Relaxed surfaces of Ba2SeO5 (I4mm)

Miller indices refer to the conventional cell with roughly a = 6.1 Å, c = 7.8 Å. A slab's termination, or an adsorbate's site, needn't be the most stable one. Unless it was free, the lattice is the bulk crystal's, which may come from another functional.

A (110) slab (6 Ba, 15 O and 3 Se atoms), relaxed in r2SCAN:
24
Lattice="5.7166 0 0 -0.5719 5.6879 0 0 0 28.5188" pbc="T T F"
O 0.623 0.987 8.544
Ba 4.233 2.637 8.457
O 2.946 0.76 9.595
Se 1.418 1.548 9.925
O 2.137 3.096 9.862
O -0.166 2.426 10.435
O 1.342 0.845 11.514
Ba 4.203 1.033 12.137
Ba 0.955 4.007 12.19
O 3.607 3.659 12.581
O 5.098 2.672 14.259
Se 3.939 4.028 14.259
O 2.485 5.049 14.259
O 5.07 5.282 14.259
O 3.607 3.659 15.938
Ba 0.955 4.007 16.328
Ba 4.203 1.033 16.382
O 1.342 0.845 17.005
O -0.166 2.426 18.084
Se 1.418 1.548 18.594
O 2.137 3.096 18.657
O 2.946 0.76 18.924
O 0.623 0.987 19.974
Ba 4.233 2.637 20.062

A (110) slab (10 Ba, 25 O and 5 Se atoms), relaxed in r2SCAN with the first 12 atoms held:
40
Lattice="5.7166 0 0 -0.5719 5.6879 0 0 0 36.9981" pbc="T T F"
O 3.696 4.086 15.974
Ba 4.152 1.43 16.379
Ba 1.008 4.274 16.379
O 1.124 1.242 16.785
O 2.395 0.092 18.499
Se 1.376 1.521 18.499
O -0.148 2.392 18.499
O 2.49 2.753 18.499
O 1.124 1.242 20.213
Ba 4.152 1.43 20.619
Ba 1.008 4.274 20.619
O 3.696 4.086 21.024
O 0.609 1.371 8.537
Ba 4.235 3.052 8.464
O 2.945 1.154 9.566
Se 1.415 1.926 9.913
O 2.121 3.481 9.856
O -0.171 2.795 10.443
O 1.35 1.209 11.495
Ba 4.195 1.4 12.121
Ba 0.948 4.374 12.197
O 3.608 4.061 12.573
O 5.07 5.649 14.228
O 5.053 3.006 14.251
Se 3.948 4.399 14.264
O 2.455 5.36 14.31
O 5.053 3.006 22.747
Se 3.948 4.399 22.734
O 2.455 5.36 22.688
O 5.07 5.649 22.77
O 3.608 4.061 24.425
Ba 0.948 4.374 24.801
Ba 4.195 1.4 24.877
O 1.35 1.209 25.503
O -0.171 2.795 26.555
Se 1.415 1.926 27.085
O 2.121 3.481 27.142
O 2.945 1.154 27.432
O 0.609 1.371 28.461
Ba 4.235 3.052 28.534
